Relaxed surfaces of Cr3VO6 (R-3)

Miller indices refer to the conventional cell with roughly a = 5.0 Å, c = 27.4 Å. A slab's termination, or an adsorbate's site, needn't be the most stable one. Unless it was free, the lattice is the bulk crystal's, which may come from another functional.

A (10-14) slab with OH added as an adsorbate (Cr24HO49V8, net moment 1 μB), relaxed in r2SCAN+U with the first 24 atoms held:
82
Lattice="4.9797 0 0 0 21.6063 0 0 0 20.4685" pbc="T T F"
O 4.188 1.831 6.101
O 3.272 4.541 6.069
O 4.164 7.289 6.108
O 3.284 9.958 6.1
O 4.186 12.634 6.099
O 3.272 15.344 6.066
O 4.166 18.092 6.111
O 3.287 20.762 6.102
Cr 4.862 3.599 6.54
V 2.607 6.334 6.461
Cr 2.592 11.72 6.549
Cr 4.86 14.401 6.538
V 2.607 17.138 6.458
Cr 2.594 0.917 6.55
Cr 4.884 9.047 6.559
Cr 4.887 19.85 6.561
O 1.514 2.499 7.098
O 0.956 5.172 7.075
O 1.522 7.913 7.056
O 0.962 10.611 7.11
O 1.513 13.303 7.096
O 0.953 15.976 7.074
O 1.525 18.718 7.053
O 0.964 21.414 7.111
Cr 0.009 1.368 7.834
Cr 2.481 4.075 7.823
V 0.024 6.722 7.84
Cr 2.476 9.472 7.835
Cr 4.978 12.167 7.833
Cr 2.473 14.872 7.819
V 0.018 17.517 7.839
Cr 2.478 20.275 7.835
O 3.267 0.501 8.308
O 4.202 3.197 8.301
O 3.254 5.869 8.305
O 4.201 8.614 8.289
O 3.254 11.304 8.304
O 4.19 13.993 8.295
O 3.246 16.666 8.301
O 4.2 19.418 8.305
O 0.789 1.398 9.67
O 1.731 4.103 9.671
O 0.787 6.782 9.681
O 1.733 9.478 9.67
O 0.751 12.175 9.681
O 1.698 14.876 9.66
O 0.768 17.571 9.663
O 1.727 20.33 9.671
Cr 0.009 3.225 10.134
V 0.029 8.688 10.098
Cr 2.473 11.289 10.139
Cr 4.952 14.009 10.134
Cr 2.489 16.711 10.135
V 4.953 19.475 10.13
Cr 2.507 0.516 10.151
Cr 2.533 5.94 10.15
O 3.993 10.193 10.833
O 3.477 2.093 10.87
O 4.044 4.796 10.863
O 3.533 7.489 10.921
O 3.437 12.87 10.866
O 3.996 15.569 10.86
O 3.444 18.272 10.915
O 4.028 21.021 10.894
Cr 0.125 0.991 11.429
Cr 2.405 3.674 11.425
Cr 0.128 6.336 11.426
Cr 0.072 11.779 11.443
Cr 2.361 14.456 11.42
Cr 0.078 17.138 11.406
V 2.367 19.854 11.511
V 2.435 9.072 11.726
O 1.71 0.046 11.902
O 0.808 2.762 11.864
O 1.724 5.435 11.88
O 0.937 8.125 11.889
O 1.678 10.839 11.882
O 0.761 13.542 11.867
O 1.675 16.22 11.864
O 0.807 18.898 11.852
H 4.223 8.681 13.219
O 3.344 9.086 13.277

A (10-14) slab with OH added as an adsorbate (Cr24HO49V8, net moment 1 μB), relaxed in r2SCAN+U with the first 24 atoms held:
82
Lattice="4.9797 0 0 0 21.6063 0 0 0 20.4685" pbc="T T F"
O 4.188 1.831 6.101
O 3.272 4.541 6.069
O 4.164 7.289 6.108
O 3.284 9.958 6.1
O 4.186 12.634 6.099
O 3.272 15.344 6.066
O 4.166 18.092 6.111
O 3.287 20.762 6.102
Cr 4.862 3.599 6.54
V 2.607 6.334 6.461
Cr 2.592 11.72 6.549
Cr 4.86 14.401 6.538
V 2.607 17.138 6.458
Cr 2.594 0.917 6.55
Cr 4.884 9.047 6.559
Cr 4.887 19.85 6.561
O 1.514 2.499 7.098
O 0.956 5.172 7.075
O 1.522 7.913 7.056
O 0.962 10.611 7.11
O 1.513 13.303 7.096
O 0.953 15.976 7.074
O 1.525 18.718 7.053
O 0.964 21.414 7.111
Cr 0.006 1.369 7.835
Cr 2.476 4.073 7.822
V 0.017 6.72 7.841
Cr 2.48 9.467 7.838
Cr 0.003 12.168 7.831
Cr 2.474 14.874 7.819
V 0.019 17.519 7.839
Cr 2.476 20.277 7.836
O 3.263 0.503 8.309
O 4.195 3.195 8.298
O 3.249 5.867 8.3
O 4.211 8.624 8.29
O 3.261 11.302 8.304
O 4.193 13.994 8.297
O 3.247 16.666 8.301
O 4.199 19.418 8.305
O 0.775 1.402 9.674
O 1.705 4.098 9.662
O 0.769 6.803 9.68
O 1.775 9.471 9.692
O 0.764 12.174 9.676
O 1.702 14.879 9.66
O 0.77 17.575 9.663
O 1.722 20.333 9.669
Cr 4.964 3.232 10.137
Cr 2.495 5.938 10.133
V 0.013 8.699 10.108
Cr 2.489 11.288 10.134
Cr 4.961 14.011 10.135
Cr 2.491 16.716 10.134
V 4.949 19.481 10.131
Cr 2.495 0.523 10.151
O 3.447 7.51 10.829
O 3.455 2.1 10.875
O 4.009 4.801 10.858
O 4.012 10.214 10.859
O 3.447 12.874 10.87
O 4.003 15.572 10.858
O 3.443 18.275 10.915
O 4.018 21.025 10.894
Cr 0.109 1 11.432
Cr 2.376 3.689 11.421
Cr 0.08 6.368 11.421
Cr 0.083 11.779 11.433
Cr 2.37 14.463 11.418
Cr 0.08 17.143 11.405
V 2.363 19.862 11.509
V 2.44 9.046 11.71
O 1.697 0.05 11.9
O 0.785 2.769 11.868
O 1.68 5.456 11.863
O 0.785 8.156 11.914
O 1.665 10.793 11.852
O 0.778 13.54 11.868
O 1.678 16.224 11.863
O 0.804 18.902 11.852
H 4.337 8.661 13.006
O 3.377 8.81 13.176

A (10-14) slab with O added as an adsorbate (Cr24O49V8, net moment 2 μB), relaxed in r2SCAN+U with the first 24 atoms held:
81
Lattice="4.9797 0 0 0 21.6063 0 0 0 20.4685" pbc="T T F"
O 4.188 1.831 6.101
O 3.272 4.541 6.069
O 4.164 7.289 6.108
O 3.284 9.958 6.1
O 4.186 12.634 6.099
O 3.272 15.344 6.066
O 4.166 18.092 6.111
O 3.287 20.762 6.102
Cr 4.862 3.599 6.54
V 2.607 6.334 6.461
Cr 2.592 11.72 6.549
Cr 4.86 14.401 6.538
V 2.607 17.138 6.458
Cr 2.594 0.917 6.55
Cr 4.884 9.047 6.559
Cr 4.887 19.85 6.561
O 1.514 2.499 7.098
O 0.956 5.172 7.075
O 1.522 7.913 7.056
O 0.962 10.611 7.11
O 1.513 13.303 7.096
O 0.953 15.976 7.074
O 1.525 18.718 7.053
O 0.964 21.414 7.111
Cr 0.003 1.362 7.835
Cr 2.476 4.067 7.822
V 0.017 6.714 7.841
Cr 2.475 9.472 7.836
Cr 0.005 12.171 7.834
Cr 2.476 14.877 7.822
V 0.019 17.525 7.837
Cr 2.47 20.274 7.827
O 3.262 0.494 8.303
O 4.194 3.187 8.298
O 3.248 5.861 8.304
O 4.198 8.615 8.306
O 3.263 11.306 8.308
O 4.196 14.001 8.297
O 3.249 16.673 8.299
O 4.223 19.427 8.32
O 1.646 20.327 9.583
O 0.765 1.365 9.682
O 1.703 4.065 9.662
O 0.77 6.764 9.664
O 1.722 9.529 9.67
O 0.778 12.209 9.672
O 1.715 14.913 9.667
O 0.769 17.585 9.662
Cr 2.476 0.458 10.138
Cr 4.958 3.193 10.139
Cr 2.491 5.901 10.139
V 4.95 8.671 10.133
Cr 4.971 14.037 10.135
Cr 2.513 16.754 10.139
Cr 2.497 11.325 10.151
V 0.073 19.494 10.157
O 3.451 2.046 10.868
O 4.002 4.757 10.863
O 3.444 7.466 10.918
O 4.021 10.221 10.893
O 3.459 12.907 10.873
O 4.018 15.61 10.862
O 3.488 18.333 10.87
O 4.005 20.957 10.87
Cr 0.097 0.955 11.442
Cr 2.372 3.637 11.419
Cr 0.081 6.329 11.407
Cr 0.113 11.802 11.43
Cr 2.383 14.495 11.425
Cr 0.089 17.165 11.418
V 2.364 9.053 11.51
O 0.849 18.987 11.757
O 1.708 0.004 11.853
O 0.776 2.719 11.869
O 1.676 5.405 11.863
O 0.807 8.093 11.85
O 1.699 10.852 11.898
O 0.79 13.576 11.863
O 1.694 16.27 11.863
V 2.546 19.839 11.911
O 3.081 19.6 13.373

A (10-14) slab with O added as an adsorbate (Cr24O49V8, net moment 2 μB), relaxed in r2SCAN+U with the first 24 atoms held:
81
Lattice="4.9797 0 0 0 21.6063 0 0 0 20.4685" pbc="T T F"
O 4.188 1.831 6.101
O 3.272 4.541 6.069
O 4.164 7.289 6.108
O 3.284 9.958 6.1
O 4.186 12.634 6.099
O 3.272 15.344 6.066
O 4.166 18.092 6.111
O 3.287 20.762 6.102
Cr 4.862 3.599 6.54
V 2.607 6.334 6.461
Cr 2.592 11.72 6.549
Cr 4.86 14.401 6.538
V 2.607 17.138 6.458
Cr 2.594 0.917 6.55
Cr 4.884 9.047 6.559
Cr 4.887 19.85 6.561
O 1.514 2.499 7.098
O 0.956 5.172 7.075
O 1.522 7.913 7.056
O 0.962 10.611 7.11
O 1.513 13.303 7.096
O 0.953 15.976 7.074
O 1.525 18.718 7.053
O 0.964 21.414 7.111
Cr 0.004 1.358 7.834
Cr 2.478 4.065 7.82
V 0.018 6.713 7.841
Cr 2.475 9.472 7.835
Cr 0.006 12.174 7.834
Cr 2.478 14.883 7.824
V 0.021 17.53 7.84
Cr 2.473 20.272 7.823
O 3.266 0.495 8.309
O 4.197 3.185 8.302
O 3.249 5.859 8.304
O 4.199 8.614 8.306
O 3.264 11.306 8.308
O 4.199 14.004 8.301
O 3.241 16.677 8.309
O 4.201 19.417 8.288
O 1.699 20.296 9.604
O 0.765 1.344 9.686
O 1.707 4.053 9.664
O 0.774 6.758 9.664
O 1.723 9.528 9.67
O 0.783 12.213 9.672
O 1.723 14.919 9.676
O 0.754 17.581 9.694
Cr 2.49 0.433 10.136
Cr 4.966 3.179 10.14
Cr 2.495 5.893 10.138
V 4.953 8.666 10.132
Cr 4.977 14.045 10.139
V 0.058 19.495 10.097
Cr 2.501 11.324 10.15
Cr 2.511 16.761 10.154
O 3.461 2.028 10.88
O 4.007 4.745 10.863
O 3.447 7.458 10.918
O 4.024 10.218 10.891
O 3.466 12.907 10.872
O 4.027 15.624 10.877
O 3.484 18.348 10.916
O 3.985 20.961 10.914
Cr 0.094 0.94 11.443
Cr 2.378 3.628 11.419
Cr 0.085 6.322 11.405
Cr 0.118 11.801 11.427
Cr 2.391 14.492 11.429
V 2.367 9.05 11.507
Cr 0.104 17.172 11.456
O 0.812 8.085 11.85
O 0.787 2.698 11.871
O 1.68 5.393 11.863
O 1.702 10.848 11.898
O 0.798 13.573 11.865
O 1.697 16.254 11.882
O 0.947 18.939 11.874
V 2.482 19.831 11.893
O 1.71 21.558 11.875
O 3.087 19.67 13.336

A (10-14) slab with O2H added as an adsorbate (Cr24HO50V8, net moment 1 μB), relaxed in r2SCAN+U with the first 24 atoms held:
83
Lattice="4.9797 0 0 0 21.6063 0 0 0 20.4685" pbc="T T F"
O 4.188 1.831 6.101
O 3.272 4.541 6.069
O 4.164 7.289 6.108
O 3.284 9.958 6.1
O 4.186 12.634 6.099
O 3.272 15.344 6.066
O 4.166 18.092 6.111
O 3.287 20.762 6.102
Cr 4.862 3.599 6.54
V 2.607 6.334 6.461
Cr 2.592 11.72 6.549
Cr 4.86 14.401 6.538
V 2.607 17.138 6.458
Cr 2.594 0.917 6.55
Cr 4.884 9.047 6.559
Cr 4.887 19.85 6.561
O 1.514 2.499 7.098
O 0.956 5.172 7.075
O 1.522 7.913 7.056
O 0.962 10.611 7.11
O 1.513 13.303 7.096
O 0.953 15.976 7.074
O 1.525 18.718 7.053
O 0.964 21.414 7.111
Cr 0.003 1.372 7.838
Cr 2.47 4.074 7.823
V 0.007 6.715 7.842
Cr 2.481 9.474 7.825
Cr 0.01 12.167 7.835
Cr 2.481 14.87 7.82
V 0.022 17.519 7.841
Cr 2.476 20.278 7.836
O 3.259 0.507 8.312
O 4.191 3.2 8.301
O 3.232 5.866 8.302
O 4.204 8.624 8.275
O 3.27 11.299 8.305
O 4.203 13.991 8.304
O 3.252 16.664 8.3
O 4.199 19.419 8.308
O 0.76 1.421 9.683
O 1.683 4.106 9.669
O 0.722 6.785 9.685
O 1.77 9.479 9.674
O 0.802 12.159 9.681
O 1.723 14.866 9.664
O 0.781 17.57 9.664
O 1.716 20.339 9.668
Cr 2.439 5.936 10.125
V 0.048 8.703 10.064
Cr 0.007 13.99 10.143
Cr 2.504 16.706 10.136
V 4.951 19.479 10.133
Cr 2.482 0.534 10.154
Cr 4.934 3.253 10.153
Cr 2.536 11.271 10.161
O 3.441 7.54 10.759
O 3.43 2.118 10.886
O 3.961 4.828 10.881
O 4.062 10.177 10.866
O 3.495 12.848 10.89
O 4.024 15.559 10.859
O 3.451 18.273 10.917
O 4.008 21.03 10.893
Cr 0.091 1.008 11.435
Cr 2.338 3.713 11.44
Cr 0.156 11.739 11.442
Cr 2.402 14.446 11.418
Cr 0.095 17.135 11.405
Cr 4.952 6.416 11.491
V 2.362 19.865 11.504
V 2.426 8.932 11.659
O 1.681 0.053 11.898
O 0.754 2.78 11.882
O 1.615 5.48 11.86
O 0.892 8.149 11.87
O 1.769 10.776 11.898
O 0.818 13.513 11.872
O 1.693 16.209 11.863
O 0.811 18.899 11.855
O 3.348 8.495 13.191
O 3.887 7.096 13.327
H 4.585 7.306 13.967

A (10-14) slab with O2H added as an adsorbate (Cr24HO50V8, net moment 1 μB), relaxed in r2SCAN+U with the first 24 atoms held:
83
Lattice="4.9797 0 0 0 21.6063 0 0 0 20.4685" pbc="T T F"
O 4.188 1.831 6.101
O 3.272 4.541 6.069
O 4.164 7.289 6.108
O 3.284 9.958 6.1
O 4.186 12.634 6.099
O 3.272 15.344 6.066
O 4.166 18.092 6.111
O 3.287 20.762 6.102
Cr 4.862 3.599 6.54
V 2.607 6.334 6.461
Cr 2.592 11.72 6.549
Cr 4.86 14.401 6.538
V 2.607 17.138 6.458
Cr 2.594 0.917 6.55
Cr 4.884 9.047 6.559
Cr 4.887 19.85 6.561
O 1.514 2.499 7.098
O 0.956 5.172 7.075
O 1.522 7.913 7.056
O 0.962 10.611 7.11
O 1.513 13.303 7.096
O 0.953 15.976 7.074
O 1.525 18.718 7.053
O 0.964 21.414 7.111
Cr 0.003 1.362 7.832
Cr 2.475 4.068 7.82
V 0.017 6.715 7.84
Cr 2.475 9.472 7.835
Cr 0.005 12.172 7.832
Cr 2.478 14.878 7.82
V 0.024 17.529 7.836
Cr 2.481 20.27 7.841
O 3.263 0.493 8.306
O 4.192 3.189 8.297
O 3.248 5.863 8.303
O 4.198 8.616 8.305
O 3.263 11.305 8.307
O 4.197 14 8.298
O 3.246 16.672 8.3
O 4.211 19.422 8.284
O 0.761 1.364 9.678
O 1.7 4.073 9.66
O 0.769 6.769 9.663
O 1.723 9.529 9.67
O 0.781 12.207 9.671
O 1.718 14.907 9.665
O 0.766 17.589 9.685
O 1.751 20.261 9.699
Cr 2.487 0.472 10.141
Cr 4.956 3.203 10.133
Cr 2.49 5.908 10.135
V 4.949 8.674 10.13
Cr 2.499 11.323 10.149
Cr 4.975 14.035 10.133
Cr 2.513 16.75 10.134
V 0.036 19.494 10.11
O 3.471 18.334 10.841
O 3.443 2.066 10.861
O 3.999 4.765 10.859
O 3.443 7.47 10.916
O 4.022 10.221 10.893
O 3.464 12.902 10.87
O 4.023 15.608 10.858
O 4.004 20.987 10.884
Cr 0.077 0.975 11.437
Cr 2.365 3.652 11.417
Cr 0.079 6.336 11.405
Cr 0.116 11.8 11.428
Cr 2.389 14.486 11.419
Cr 0.109 17.154 11.427
V 2.364 9.055 11.51
O 1.678 0.033 11.847
V 2.492 19.869 11.804
O 0.767 2.736 11.867
O 1.675 5.416 11.864
O 0.805 8.097 11.851
O 1.702 10.853 11.9
O 0.795 13.572 11.863
O 1.702 16.252 11.87
O 0.859 18.934 11.945
H 4.566 19.294 13.046
O 3.637 19.119 13.391
O 3.004 20.405 13.469

A (10-14) slab with O2H added as an adsorbate (Cr24HO50V8, net moment 1 μB), relaxed in r2SCAN+U with the first 24 atoms held:
83
Lattice="4.9797 0 0 0 21.6063 0 0 0 20.4685" pbc="T T F"
O 4.188 1.831 6.101
O 3.272 4.541 6.069
O 4.164 7.289 6.108
O 3.284 9.958 6.1
O 4.186 12.634 6.099
O 3.272 15.344 6.066
O 4.166 18.092 6.111
O 3.287 20.762 6.102
Cr 4.862 3.599 6.54
V 2.607 6.334 6.461
Cr 2.592 11.72 6.549
Cr 4.86 14.401 6.538
V 2.607 17.138 6.458
Cr 2.594 0.917 6.55
Cr 4.884 9.047 6.559
Cr 4.887 19.85 6.561
O 1.514 2.499 7.098
O 0.956 5.172 7.075
O 1.522 7.913 7.056
O 0.962 10.611 7.11
O 1.513 13.303 7.096
O 0.953 15.976 7.074
O 1.525 18.718 7.053
O 0.964 21.414 7.111
Cr 0 1.368 7.837
Cr 2.471 4.067 7.825
V 0.014 6.712 7.841
Cr 2.475 9.471 7.836
Cr 0.008 12.172 7.833
Cr 2.483 14.88 7.823
V 0.03 17.526 7.839
Cr 2.483 20.271 7.825
O 3.248 0.505 8.294
O 4.188 3.189 8.298
O 3.242 5.861 8.308
O 4.198 8.615 8.305
O 3.266 11.306 8.307
O 4.205 14.005 8.302
O 3.255 16.673 8.305
O 4.208 19.408 8.283
O 0.723 1.372 9.695
O 1.682 4.061 9.668
O 0.759 6.762 9.666
O 1.724 9.529 9.672
O 0.792 12.209 9.669
O 1.743 14.916 9.678
O 0.797 17.587 9.69
O 1.745 20.249 9.66
Cr 2.446 0.509 10.099
Cr 2.476 5.893 10.143
V 4.946 8.668 10.132
Cr 0.018 14.04 10.136
V 0.043 19.483 10.101
Cr 4.934 3.184 10.153
Cr 2.508 11.321 10.151
Cr 2.554 16.754 10.155
O 3.978 20.997 10.712
O 3.404 2.054 10.862
O 3.974 4.753 10.876
O 3.432 7.463 10.917
O 4.029 10.22 10.893
O 3.483 12.904 10.87
O 4.065 15.621 10.875
O 3.561 18.311 10.909
Cr 2.326 3.631 11.432
Cr 0.061 6.325 11.405
Cr 0.129 11.798 11.425
Cr 2.418 14.487 11.429
Cr 0.157 17.166 11.444
Cr 4.979 0.916 11.48
V 2.361 9.047 11.509
V 2.456 19.946 11.672
O 0.8 8.091 11.849
O 1.676 0.043 11.855
O 0.725 2.71 11.889
O 1.651 5.403 11.87
O 1.711 10.851 11.903
O 0.82 13.571 11.862
O 1.746 16.251 11.893
O 1.019 18.959 11.908
O 3.582 20.16 13.132
O 4.126 21.526 13.315
H 4.913 21.287 13.831

A (10-14) slab with O2H added as an adsorbate (Cr24HO50V8, net moment 1 μB), relaxed in r2SCAN+U with the first 24 atoms held:
83
Lattice="4.9797 0 0 0 21.6063 0 0 0 20.4685" pbc="T T F"
O 4.188 1.831 6.101
O 3.272 4.541 6.069
O 4.164 7.289 6.108
O 3.284 9.958 6.1
O 4.186 12.634 6.099
O 3.272 15.344 6.066
O 4.166 18.092 6.111
O 3.287 20.762 6.102
Cr 4.862 3.599 6.54
V 2.607 6.334 6.461
Cr 2.592 11.72 6.549
Cr 4.86 14.401 6.538
V 2.607 17.138 6.458
Cr 2.594 0.917 6.55
Cr 4.884 9.047 6.559
Cr 4.887 19.85 6.561
O 1.514 2.499 7.098
O 0.956 5.172 7.075
O 1.522 7.913 7.056
O 0.962 10.611 7.11
O 1.513 13.303 7.096
O 0.953 15.976 7.074
O 1.525 18.718 7.053
O 0.964 21.414 7.111
Cr 0.011 1.364 7.839
Cr 2.482 4.066 7.823
V 0.02 6.715 7.843
Cr 2.474 9.474 7.836
Cr 0.001 12.175 7.836
Cr 2.467 14.877 7.819
V 0.009 17.521 7.844
Cr 2.48 20.279 7.829
O 3.271 0.497 8.309
O 4.205 3.188 8.306
O 3.253 5.861 8.302
O 4.197 8.617 8.307
O 3.257 11.311 8.31
O 4.188 14.003 8.299
O 3.231 16.666 8.295
O 4.207 19.431 8.274
O 0.802 1.356 9.685
O 1.726 4.064 9.667
O 0.781 6.769 9.665
O 1.716 9.538 9.668
O 0.757 12.226 9.682
O 1.679 14.914 9.677
O 0.727 17.591 9.679
O 1.772 20.296 9.673
Cr 0.009 3.186 10.148
Cr 2.504 5.903 10.138
V 4.951 8.677 10.133
Cr 4.933 14.057 10.15
Cr 2.433 16.745 10.1
V 0.027 19.512 10.06
Cr 2.535 0.464 10.165
Cr 2.48 11.337 10.152
O 3.414 18.349 10.7
O 3.496 2.046 10.897
O 4.026 4.759 10.861
O 3.45 7.473 10.917
O 4.007 10.233 10.892
O 3.424 12.928 10.883
O 3.959 15.63 10.875
O 4.064 20.984 10.886
Cr 0.153 0.934 11.446
Cr 2.404 3.644 11.423
Cr 0.095 6.333 11.407
Cr 0.091 11.815 11.437
Cr 2.348 14.514 11.437
V 2.362 9.063 11.505
Cr 4.918 17.239 11.502
V 2.393 19.723 11.655
O 0.822 2.711 11.874
O 1.694 5.41 11.863
O 0.81 8.1 11.854
O 1.679 10.862 11.894
O 0.758 13.592 11.878
O 1.649 16.328 11.896
O 0.826 18.952 11.857
O 1.759 21.56 11.898
H 2.744 17.178 12.82
O 3.601 17.627 13.138
O 3.276 19.062 13.14

A (10-14) slab with OH added as an adsorbate (Cr24HO49V8, net moment 1 μB), relaxed in r2SCAN+U with the first 24 atoms held:
82
Lattice="4.9797 0 0 0 21.6063 0 0 0 20.4685" pbc="T T F"
O 4.188 1.831 6.101
O 3.272 4.541 6.069
O 4.164 7.289 6.108
O 3.284 9.958 6.1
O 4.186 12.634 6.099
O 3.272 15.344 6.066
O 4.166 18.092 6.111
O 3.287 20.762 6.102
Cr 4.862 3.599 6.54
V 2.607 6.334 6.461
Cr 2.592 11.72 6.549
Cr 4.86 14.401 6.538
V 2.607 17.138 6.458
Cr 2.594 0.917 6.55
Cr 4.884 9.047 6.559
Cr 4.887 19.85 6.561
O 1.514 2.499 7.098
O 0.956 5.172 7.075
O 1.522 7.913 7.056
O 0.962 10.611 7.11
O 1.513 13.303 7.096
O 0.953 15.976 7.074
O 1.525 18.718 7.053
O 0.964 21.414 7.111
Cr 0.005 1.365 7.835
Cr 2.474 4.071 7.823
V 0.011 6.71 7.836
Cr 2.472 9.478 7.821
Cr 0.017 12.182 7.847
Cr 2.48 14.873 7.824
V 0.022 17.515 7.842
Cr 2.478 20.273 7.835
O 3.264 0.505 8.308
O 4.193 3.199 8.299
O 3.239 5.874 8.308
O 4.191 8.613 8.296
O 3.256 11.302 8.302
O 4.2 13.995 8.297
O 3.251 16.666 8.298
O 4.2 19.42 8.306
O 0.772 1.407 9.674
O 1.703 4.103 9.664
O 0.74 6.786 9.667
O 1.711 9.49 9.674
O 0.775 12.185 9.668
O 1.725 14.876 9.668
O 0.778 17.572 9.664
O 1.722 20.331 9.667
Cr 4.957 3.227 10.14
Cr 2.472 5.935 10.146
V 4.897 8.696 10.12
Cr 2.479 11.367 10.106
Cr 0.009 13.982 10.141
Cr 2.504 16.705 10.138
V 4.956 19.468 10.131
Cr 2.494 0.516 10.15
O 3.45 2.101 10.873
O 3.993 4.802 10.865
O 3.985 10.194 10.854
O 3.459 12.878 10.853
O 4.021 15.57 10.856
O 3.453 18.277 10.914
O 4.017 21.025 10.89
O 3.407 7.52 10.955
Cr 0.107 0.988 11.43
Cr 2.367 3.675 11.422
Cr 0.064 6.357 11.412
Cr 2.393 14.456 11.434
Cr 0.093 17.13 11.408
V 2.307 9.142 11.465
V 2.365 19.85 11.507
Cr 0.025 11.787 11.64
O 0.842 8.119 11.819
O 1.696 0.049 11.896
O 0.778 2.765 11.869
O 1.656 5.444 11.864
O 1.704 10.774 11.869
O 0.794 13.563 11.878
O 1.696 16.229 11.867
O 0.811 18.902 11.858
O 4.305 11.554 13.321
H 4.846 11.996 13.984

A (10-14) slab with O added as an adsorbate (Cr24O49V8, net moment 2 μB), relaxed in r2SCAN+U with the first 24 atoms held:
81
Lattice="4.9797 0 0 0 21.6063 0 0 0 20.4685" pbc="T T F"
O 4.188 1.831 6.101
O 3.272 4.541 6.069
O 4.164 7.289 6.108
O 3.284 9.958 6.1
O 4.186 12.634 6.099
O 3.272 15.344 6.066
O 4.166 18.092 6.111
O 3.287 20.762 6.102
Cr 4.862 3.599 6.54
V 2.607 6.334 6.461
Cr 2.592 11.72 6.549
Cr 4.86 14.401 6.538
V 2.607 17.138 6.458
Cr 2.594 0.917 6.55
Cr 4.884 9.047 6.559
Cr 4.887 19.85 6.561
O 1.514 2.499 7.098
O 0.956 5.172 7.075
O 1.522 7.913 7.056
O 0.962 10.611 7.11
O 1.513 13.303 7.096
O 0.953 15.976 7.074
O 1.525 18.718 7.053
O 0.964 21.414 7.111
Cr 0.016 1.367 7.84
Cr 2.479 4.063 7.82
V 0.019 6.711 7.84
Cr 2.476 9.47 7.835
Cr 0.004 12.171 7.833
Cr 2.475 14.878 7.819
V 0.02 17.524 7.84
Cr 2.476 20.283 7.83
O 3.257 0.502 8.308
O 4.194 3.191 8.299
O 3.249 5.86 8.306
O 4.199 8.613 8.307
O 3.262 11.304 8.308
O 4.193 13.999 8.297
O 3.246 16.674 8.301
O 4.201 19.428 8.313
O 0.77 1.394 9.627
O 1.727 4.047 9.67
O 0.774 6.749 9.665
O 1.721 9.519 9.669
O 0.776 12.204 9.672
O 1.704 14.909 9.661
O 0.764 17.614 9.668
O 1.725 20.335 9.668
Cr 2.439 0.558 10.12
Cr 0.011 3.139 10.118
Cr 2.498 5.886 10.139
V 4.952 8.657 10.132
Cr 2.495 11.316 10.15
Cr 4.962 14.033 10.136
Cr 2.489 16.744 10.132
V 4.945 19.538 10.138
O 3.495 2.049 10.907
O 4.007 4.734 10.868
O 3.448 7.452 10.919
O 4.019 10.211 10.892
O 3.454 12.9 10.872
O 4.005 15.606 10.857
O 3.439 18.32 10.923
O 4.019 21.085 10.913
Cr 2.399 3.632 11.426
Cr 0.083 6.311 11.405
Cr 0.109 11.793 11.427
Cr 2.375 14.488 11.417
Cr 0.08 17.175 11.406
V 2.364 9.042 11.506
V 2.37 19.889 11.506
O 1.601 0.098 11.846
Cr 4.959 0.969 11.83
O 0.806 18.946 11.843
O 0.788 2.675 11.851
O 1.679 5.382 11.868
O 0.812 8.075 11.851
O 1.695 10.841 11.897
O 0.785 13.567 11.865
O 1.677 16.258 11.861
O 4.397 0.798 13.269

A (10-14) slab with O2H added as an adsorbate (Cr24HO50V8, net moment 1 μB), relaxed in r2SCAN+U with the first 24 atoms held:
83
Lattice="4.9797 0 0 0 21.6063 0 0 0 20.4685" pbc="T T F"
O 4.188 1.831 6.101
O 3.272 4.541 6.069
O 4.164 7.289 6.108
O 3.284 9.958 6.1
O 4.186 12.634 6.099
O 3.272 15.344 6.066
O 4.166 18.092 6.111
O 3.287 20.762 6.102
Cr 4.862 3.599 6.54
V 2.607 6.334 6.461
Cr 2.592 11.72 6.549
Cr 4.86 14.401 6.538
V 2.607 17.138 6.458
Cr 2.594 0.917 6.55
Cr 4.884 9.047 6.559
Cr 4.887 19.85 6.561
O 1.514 2.499 7.098
O 0.956 5.172 7.075
O 1.522 7.913 7.056
O 0.962 10.611 7.11
O 1.513 13.303 7.096
O 0.953 15.976 7.074
O 1.525 18.718 7.053
O 0.964 21.414 7.111
Cr 0.015 1.374 7.848
Cr 2.48 4.069 7.824
V 0.02 6.713 7.842
Cr 2.475 9.47 7.835
Cr 0.004 12.17 7.833
Cr 2.474 14.876 7.82
V 0.015 17.515 7.835
Cr 2.474 20.279 7.826
O 3.257 0.501 8.304
O 4.199 3.191 8.297
O 3.251 5.863 8.301
O 4.198 8.617 8.305
O 3.262 11.307 8.307
O 4.192 14.001 8.297
O 3.24 16.675 8.304
O 4.197 19.418 8.3
O 0.765 1.384 9.682
O 1.723 4.074 9.668
O 0.777 6.77 9.664
O 1.722 9.528 9.668
O 0.773 12.208 9.672
O 1.702 14.905 9.661
O 0.748 17.594 9.663
O 1.718 20.303 9.67
Cr 2.473 0.549 10.117
Cr 0.004 3.186 10.137
Cr 2.502 5.905 10.138
V 4.953 8.668 10.13
Cr 2.494 11.321 10.149
Cr 4.959 14.032 10.137
Cr 2.477 16.739 10.139
V 4.913 19.509 10.126
O 3.464 2.073 10.864
O 4.017 4.769 10.858
O 3.451 7.473 10.916
O 4.017 10.222 10.89
O 3.451 12.903 10.871
O 3.996 15.603 10.86
O 3.42 18.314 10.94
O 4.003 21.015 10.865
Cr 2.391 3.655 11.431
Cr 0.091 6.33 11.407
Cr 0.108 11.795 11.428
Cr 2.369 14.482 11.418
Cr 0.069 17.164 11.406
V 2.365 9.05 11.507
V 2.337 19.921 11.483
Cr 0.049 0.986 11.626
O 0.826 18.927 11.823
O 1.691 0.01 11.868
O 0.791 2.757 11.868
O 1.693 5.424 11.868
O 0.81 8.099 11.857
O 1.696 10.853 11.898
O 0.779 13.569 11.868
O 1.663 16.249 11.862
O 4.311 0.734 13.304
O 0.211 1.169 14.336
H 4.563 1.214 15.071
